Relaxed structures from a DFT study of the reaction NH3(g) + CH3* → NH2* + CH4(g) (exchange with a surface group; the molecule's H atom bonds to the surface group's C atom, and the rest of the molecule stays on the surface) at a surface Ga atom on otherwise clean GaN(10-10), strained by +3.0% in its plane

They can include metastable forms and reference structures, such as a clean host or a free molecule. Learned potentials proposed many of the starting structures, and made any amorphous part.

A slab (CGa48H20N48), relaxed in r2SCAN+rVV10 with the first 48 atoms held:
117
Lattice="13.0888 0 0 0 10.6586 0 0 0 25" pbc="T T F"
H 0 4.79 6
H 3.272 4.79 6
H 6.544 4.79 6
H 9.817 4.79 6
H 0 10.119 6
H 3.272 10.119 6
H 6.544 10.119 6
H 9.817 10.119 6
H 0 2.355 6.526
H 3.272 2.355 6.526
H 6.544 2.355 6.526
H 9.817 2.355 6.526
H 0 7.684 6.526
H 3.272 7.684 6.526
H 6.544 7.684 6.526
H 9.817 7.684 6.526
Ga 0 0 7.474
Ga 3.272 0 7.474
Ga 6.544 0 7.474
Ga 9.817 0 7.474
N 0 2.008 7.474
N 3.272 2.008 7.474
N 6.544 2.008 7.474
N 9.817 2.008 7.474
Ga 0 5.329 7.474
Ga 3.272 5.329 7.474
Ga 6.544 5.329 7.474
Ga 9.817 5.329 7.474
N 0 7.337 7.474
N 3.272 7.337 7.474
N 6.544 7.337 7.474
N 9.817 7.337 7.474
Ga 1.636 2.665 8.372
Ga 4.908 2.665 8.372
Ga 8.181 2.665 8.372
Ga 11.453 2.665 8.372
N 1.636 4.672 8.372
N 4.908 4.672 8.372
N 8.181 4.672 8.372
N 11.453 4.672 8.372
Ga 1.636 7.994 8.372
Ga 4.908 7.994 8.372
Ga 8.181 7.994 8.372
Ga 11.453 7.994 8.372
N 1.636 10.002 8.372
N 4.908 10.002 8.372
N 8.181 10.002 8.372
N 11.453 10.002 8.372
N 1.643 1.984 10.197
N 4.908 1.974 10.188
N 8.174 1.984 10.197
N 11.453 1.978 10.197
Ga 1.637 5.288 10.208
Ga 4.908 5.3 10.197
Ga 8.18 5.288 10.208
Ga 11.453 5.291 10.212
N 1.637 7.302 10.197
N 4.908 7.309 10.197
N 8.179 7.302 10.197
N 11.453 7.305 10.197
Ga 1.635 10.632 10.207
Ga 4.908 10.626 10.207
Ga 8.181 10.632 10.207
Ga 11.453 10.624 10.209
Ga 0.005 2.674 11.034
Ga 9.811 2.674 11.035
Ga 0 8.008 11.034
Ga 3.269 8.018 11.027
Ga 6.548 8.018 11.027
Ga 9.816 8.008 11.035
Ga 3.298 2.658 11.073
Ga 6.518 2.658 11.073
N 0.003 4.65 11.075
N 3.289 4.645 11.076
N 6.528 4.645 11.076
N 9.813 4.65 11.075
N 0.001 9.98 11.07
N 3.27 9.983 11.066
N 6.547 9.983 11.066
N 9.816 9.98 11.07
N -0.001 1.954 12.939
N 3.283 1.97 12.927
N 6.534 1.97 12.927
N 9.818 1.955 12.938
Ga 3.233 5.288 12.939
Ga 6.583 5.288 12.939
N 0.001 7.28 12.938
N 3.27 7.278 12.933
N 6.547 7.279 12.933
N 9.815 7.28 12.938
Ga 0 5.283 13.001
Ga 9.817 5.283 13
Ga -0.001 10.617 12.995
Ga 3.267 10.64 12.988
Ga 6.549 10.639 12.988
Ga 9.817 10.617 12.995
Ga 1.65 2.794 13.49
Ga 8.166 2.794 13.49
Ga 11.453 2.807 13.497
Ga 1.635 8.144 13.494
Ga 8.181 8.145 13.494
Ga 11.453 8.137 13.497
Ga 4.908 8.151 13.468
N 1.64 4.611 13.714
N 4.908 4.627 13.722
N 8.176 4.611 13.714
N 11.453 4.617 13.712
N 11.453 9.946 13.706
N 1.638 9.951 13.705
N 4.908 9.95 13.68
N 8.179 9.951 13.704
Ga 4.908 2.614 13.907
H 4.908 4.905 14.705
C 4.91 2.159 15.811
H 4.911 1.076 15.934
H 4.029 2.566 16.312
H 5.794 2.566 16.308

A slab (CGa48H23N49), relaxed in r2SCAN+rVV10 with the first 48 atoms held:
121
Lattice="13.0888 0 0 0 10.6586 0 0 0 25" pbc="T T F"
H 0 4.79 6
H 3.272 4.79 6
H 6.544 4.79 6
H 9.817 4.79 6
H 0 10.119 6
H 3.272 10.119 6
H 6.544 10.119 6
H 9.817 10.119 6
H 0 2.355 6.526
H 3.272 2.355 6.526
H 6.544 2.355 6.526
H 9.817 2.355 6.526
H 0 7.684 6.526
H 3.272 7.684 6.526
H 6.544 7.684 6.526
H 9.817 7.684 6.526
Ga 0 0 7.474
Ga 3.272 0 7.474
Ga 6.544 0 7.474
Ga 9.817 0 7.474
N 0 2.008 7.474
N 3.272 2.008 7.474
N 6.544 2.008 7.474
N 9.817 2.008 7.474
Ga 0 5.329 7.474
Ga 3.272 5.329 7.474
Ga 6.544 5.329 7.474
Ga 9.817 5.329 7.474
N 0 7.337 7.474
N 3.272 7.337 7.474
N 6.544 7.337 7.474
N 9.817 7.337 7.474
Ga 1.636 2.665 8.372
Ga 4.908 2.665 8.372
Ga 8.181 2.665 8.372
Ga 11.453 2.665 8.372
N 1.636 4.672 8.372
N 4.908 4.672 8.372
N 8.181 4.672 8.372
N 11.453 4.672 8.372
Ga 1.636 7.994 8.372
Ga 4.908 7.994 8.372
Ga 8.181 7.994 8.372
Ga 11.453 7.994 8.372
N 1.636 10.002 8.372
N 4.908 10.002 8.372
N 8.181 10.002 8.372
N 11.453 10.002 8.372
N 1.644 1.983 10.194
N 4.903 1.977 10.187
N 8.173 1.983 10.196
N 11.458 1.981 10.196
Ga 1.636 5.284 10.209
Ga 4.904 5.297 10.2
Ga 8.18 5.287 10.208
Ga 11.457 5.287 10.214
N 1.637 7.301 10.195
N 4.908 7.308 10.197
N 8.179 7.303 10.198
N 11.453 7.304 10.197
Ga 1.636 10.639 10.201
Ga 4.908 10.634 10.204
Ga 8.181 10.633 10.207
Ga 11.453 10.63 10.206
Ga 9.814 2.672 11.026
Ga 0.001 8.001 11.032
Ga 3.268 8.011 11.025
Ga 6.546 8.018 11.025
Ga 9.818 8.008 11.032
Ga 0.022 2.674 11.056
Ga 3.284 2.66 11.093
Ga 6.514 2.657 11.065
N 3.286 4.649 11.079
N 6.528 4.645 11.075
N 9.814 4.649 11.076
N 0.006 4.653 11.08
N 0.004 9.975 11.067
N 3.266 9.979 11.065
N 6.545 9.984 11.068
N 9.818 9.98 11.072
N 3.287 1.977 12.92
N 6.537 1.97 12.923
N 9.813 1.955 12.932
N 13.084 1.96 12.923
Ga 3.206 5.275 12.946
Ga 6.581 5.29 12.935
N 0.008 7.287 12.941
N 3.263 7.286 12.935
N 6.544 7.282 12.932
N 9.817 7.283 12.938
Ga 0.025 5.269 13.01
Ga 9.822 5.283 13
Ga 6.55 10.64 12.988
Ga 9.817 10.621 12.995
Ga 13.076 10.632 12.963
Ga 3.279 10.655 12.959
Ga 8.167 2.8 13.479
Ga 11.455 2.808 13.471
Ga 8.182 8.146 13.49
Ga 11.456 8.14 13.491
Ga 1.635 8.161 13.495
Ga 4.905 8.155 13.463
Ga 1.65 2.738 13.696
N 4.906 4.63 13.717
N 8.176 4.617 13.716
N 11.458 4.617 13.714
N 1.636 9.98 13.742
N 4.905 9.956 13.691
N 8.179 9.952 13.71
N 11.456 9.951 13.714
N 1.642 4.607 13.757
Ga 4.905 2.618 13.875
H 4.91 4.908 14.7
H 1.609 0.708 15.165
N 1.641 1.704 15.47
C 4.964 2.175 15.799
H 4.67 1.137 15.967
H 2.492 1.846 16.006
H 0.847 1.897 16.071
H 5.987 2.282 16.172
H 4.341 2.844 16.401

A slab (CGa48H23N49), relaxed in r2SCAN+rVV10 with the first 48 atoms held:
121
Lattice="13.0888 0 0 0 10.6586 0 0 0 25" pbc="T T F"
H 0 4.79 6
H 3.272 4.79 6
H 6.544 4.79 6
H 9.817 4.79 6
H 0 10.119 6
H 3.272 10.119 6
H 6.544 10.119 6
H 9.817 10.119 6
H 0 2.355 6.526
H 3.272 2.355 6.526
H 6.544 2.355 6.526
H 9.817 2.355 6.526
H 0 7.684 6.526
H 3.272 7.684 6.526
H 6.544 7.684 6.526
H 9.817 7.684 6.526
Ga 0 0 7.474
Ga 3.272 0 7.474
Ga 6.544 0 7.474
Ga 9.817 0 7.474
N 0 2.008 7.474
N 3.272 2.008 7.474
N 6.544 2.008 7.474
N 9.817 2.008 7.474
Ga 0 5.329 7.474
Ga 3.272 5.329 7.474
Ga 6.544 5.329 7.474
Ga 9.817 5.329 7.474
N 0 7.337 7.474
N 3.272 7.337 7.474
N 6.544 7.337 7.474
N 9.817 7.337 7.474
Ga 1.636 2.665 8.372
Ga 4.908 2.665 8.372
Ga 8.181 2.665 8.372
Ga 11.453 2.665 8.372
N 1.636 4.672 8.372
N 4.908 4.672 8.372
N 8.181 4.672 8.372
N 11.453 4.672 8.372
Ga 1.636 7.994 8.372
Ga 4.908 7.994 8.372
Ga 8.181 7.994 8.372
Ga 11.453 7.994 8.372
N 1.636 10.002 8.372
N 4.908 10.002 8.372
N 8.181 10.002 8.372
N 11.453 10.002 8.372
N 1.643 1.983 10.197
N 4.908 1.974 10.188
N 8.173 1.983 10.197
N 11.453 1.979 10.198
Ga 1.637 5.294 10.205
Ga 4.908 5.304 10.196
Ga 8.18 5.294 10.205
Ga 11.453 5.292 10.212
N 1.641 7.305 10.197
N 4.908 7.307 10.195
N 8.176 7.305 10.197
N 11.453 7.305 10.195
Ga 1.639 10.629 10.208
Ga 4.908 10.624 10.207
Ga 8.178 10.629 10.208
Ga 11.453 10.623 10.21
Ga 0.006 2.674 11.032
Ga 9.81 2.674 11.032
Ga 0.002 8.007 11.027
Ga 3.282 8.015 11.045
Ga 6.534 8.016 11.045
Ga 9.815 8.007 11.027
Ga 3.298 2.658 11.069
Ga 6.518 2.658 11.069
N 0.004 4.65 11.078
N 3.287 4.645 11.074
N 6.529 4.645 11.073
N 9.813 4.65 11.078
N 0.001 9.981 11.072
N 3.271 9.982 11.066
N 6.545 9.982 11.067
N 9.815 9.981 11.072
N 0 1.958 12.939
N 3.281 1.971 12.924
N 6.535 1.971 12.925
N 9.816 1.958 12.939
Ga 3.227 5.302 12.926
Ga 6.589 5.302 12.926
N 3.268 7.285 12.927
N 6.548 7.285 12.927
N 9.82 7.282 12.932
N 13.086 7.282 12.932
Ga 0 5.286 13.001
Ga 9.817 5.286 13
Ga 0.003 10.62 12.996
Ga 3.288 10.63 12.985
Ga 6.528 10.63 12.986
Ga 9.813 10.62 12.996
Ga 1.653 2.799 13.485
Ga 8.164 2.799 13.485
Ga 11.453 2.81 13.492
Ga 1.634 8.147 13.47
Ga 8.182 8.147 13.47
Ga 11.453 8.144 13.487
Ga 4.909 8.11 13.629
N 1.643 4.619 13.728
N 4.909 4.632 13.71
N 8.174 4.618 13.727
N 11.453 4.62 13.719
N 1.643 9.952 13.71
N 4.908 9.96 13.71
N 8.173 9.952 13.709
N 11.453 9.952 13.712
Ga 4.908 2.615 13.885
H 4.909 4.883 14.7
N 4.904 7.587 15.663
C 4.898 2.202 15.805
H 4.765 1.129 15.945
H 4.089 7.061 15.966
H 5.735 7.096 15.978
H 4.882 8.501 16.111
H 5.84 2.497 16.276
H 4.085 2.725 16.317

A slab (Ga48H19N49), relaxed in r2SCAN+rVV10 with the first 48 atoms held:
116
Lattice="13.0888 0 0 0 10.6586 0 0 0 25" pbc="T T F"
H 0 4.79 6
H 3.272 4.79 6
H 6.544 4.79 6
H 9.817 4.79 6
H 0 10.119 6
H 3.272 10.119 6
H 6.544 10.119 6
H 9.817 10.119 6
H 0 2.355 6.526
H 3.272 2.355 6.526
H 6.544 2.355 6.526
H 9.817 2.355 6.526
H 0 7.684 6.526
H 3.272 7.684 6.526
H 6.544 7.684 6.526
H 9.817 7.684 6.526
Ga 0 0 7.474
Ga 3.272 0 7.474
Ga 6.544 0 7.474
Ga 9.817 0 7.474
N 0 2.008 7.474
N 3.272 2.008 7.474
N 6.544 2.008 7.474
N 9.817 2.008 7.474
Ga 0 5.329 7.474
Ga 3.272 5.329 7.474
Ga 6.544 5.329 7.474
Ga 9.817 5.329 7.474
N 0 7.337 7.474
N 3.272 7.337 7.474
N 6.544 7.337 7.474
N 9.817 7.337 7.474
Ga 1.636 2.665 8.372
Ga 4.908 2.665 8.372
Ga 8.181 2.665 8.372
Ga 11.453 2.665 8.372
N 1.636 4.672 8.372
N 4.908 4.672 8.372
N 8.181 4.672 8.372
N 11.453 4.672 8.372
Ga 1.636 7.994 8.372
Ga 4.908 7.994 8.372
Ga 8.181 7.994 8.372
Ga 11.453 7.994 8.372
N 1.636 10.002 8.372
N 4.908 10.002 8.372
N 8.181 10.002 8.372
N 11.453 10.002 8.372
N 1.637 1.981 10.203
N 4.907 1.98 10.186
N 8.186 1.975 10.184
N 11.442 1.983 10.203
Ga 1.631 5.291 10.208
Ga 4.915 5.302 10.196
Ga 8.19 5.289 10.209
Ga 11.446 5.286 10.214
N 1.639 7.303 10.2
N 4.905 7.307 10.196
N 8.181 7.303 10.196
N 11.454 7.304 10.196
Ga 1.63 10.624 10.208
Ga 4.913 10.629 10.205
Ga 8.188 10.628 10.207
Ga 11.446 10.632 10.212
Ga 3.281 2.662 11.028
Ga 6.57 2.662 11.041
Ga 13.075 2.674 11.039
Ga 3.272 8.016 11.027
Ga 6.549 8.013 11.024
Ga 9.819 8.012 11.039
Ga 13.083 8.008 11.035
Ga 9.786 2.671 11.098
N 0.006 4.65 11.077
N 3.292 4.644 11.087
N 6.527 4.647 11.071
N 9.815 4.648 11.072
N 3.271 9.984 11.068
N 6.545 9.975 11.058
N 9.816 9.982 11.077
N 13.087 9.98 11.072
N 0.001 1.955 12.944
N 6.551 1.955 12.855
Ga 3.219 5.302 12.945
Ga 6.648 5.29 12.935
N -0.001 7.281 12.939
N 3.277 7.28 12.943
N 6.54 7.278 12.929
N 9.82 7.279 12.932
N 3.276 1.962 12.953
N 9.793 1.968 12.963
Ga 9.799 5.265 13.004
Ga 13.074 5.284 13.002
Ga 3.267 10.61 12.99
Ga 6.555 10.634 12.971
Ga 9.812 10.647 13.011
Ga 13.081 10.617 12.997
Ga 4.962 2.674 13.51
Ga 1.624 2.808 13.499
Ga 11.425 2.796 13.507
Ga 1.628 8.14 13.497
Ga 8.189 8.135 13.493
Ga 11.444 8.14 13.498
Ga 4.919 8.157 13.477
N 1.639 4.621 13.726
N 4.917 4.592 13.735
N 8.187 4.63 13.726
N 11.452 4.611 13.709
N 1.635 9.947 13.706
N 8.174 9.942 13.702
N 11.45 9.948 13.71
N 4.912 9.961 13.693
Ga 8.14 2.748 13.888
H 4.944 4.805 14.734
N 7.564 2.144 15.563
H 7.662 1.143 15.698
H 7.98 2.605 16.363
